Relaxed crystal structures

Tl2PbOsO6 (R-3), relaxed in r2SCAN:
{"group": "R-3", "cell": {"a": 6.187, "c": 13.946}, "sites": [["Tl", "6c", 0, 0, 0.2524], ["Pb", "3a", 0, 0, 0], ["Os", "3b", 0, 0, 0.5], ["O", "18f", 0.0657, 0.4535, 0.2445]]}

Pb2MgWO6 (R-3), relaxed in r2SCAN:
{"group": "R-3", "cell": {"a": 5.657, "c": 13.727}, "sites": [["Pb", "6c", 0, 0, 0.2512], ["Mg", "3a", 0, 0, 0], ["W", "3b", 0, 0, 0.5], ["O", "18f", 0.0159, 0.4641, 0.2474]]}

Sr2TiGeO6 (Fm-3m), relaxed in r2SCANh:
{"group": "Fm-3m", "cell": {"a": 7.681}, "sites": [["Sr", "8c", 0.25, 0.25, 0.25], ["Ge", "4b", 0.5, 0.5, 0.5], ["Ti", "4a", 0, 0, 0], ["O", "24e", 0.2539, 0, 0]]}

Ca2AlVO6 (P21/c), relaxed in r2SCANh:
{"group": "P2_1/n", "cell": {"a": 5.233, "b": 5.249, "c": 7.4, "beta": 90.03}, "sites": [["Ca", "4e", 0.9954, 0.0265, 0.2496], ["Al", "2c", 0, 0.5, 0], ["V", "2b", 0.5, 0, 0], ["O", "4e", 0.7181, 0.2779, 0.0297], ["O", "4e", 0.7225, 0.2815, 0.4707], ["O", "4e", 0.0568, 0.4917, 0.2521]]}

Sr2GaNbO6 (I4/m), relaxed in r2SCANh:
{"group": "I4/m", "cell": {"a": 5.547, "c": 7.907}, "sites": [["Sr", "4d", 0, 0.5, 0.25], ["Ga", "2b", 0, 0, 0.5], ["Nb", "2a", 0, 0, 0], ["O", "4e", 0, 0, 0.2498], ["O", "8h", 0.2778, 0.2222, 0]]}
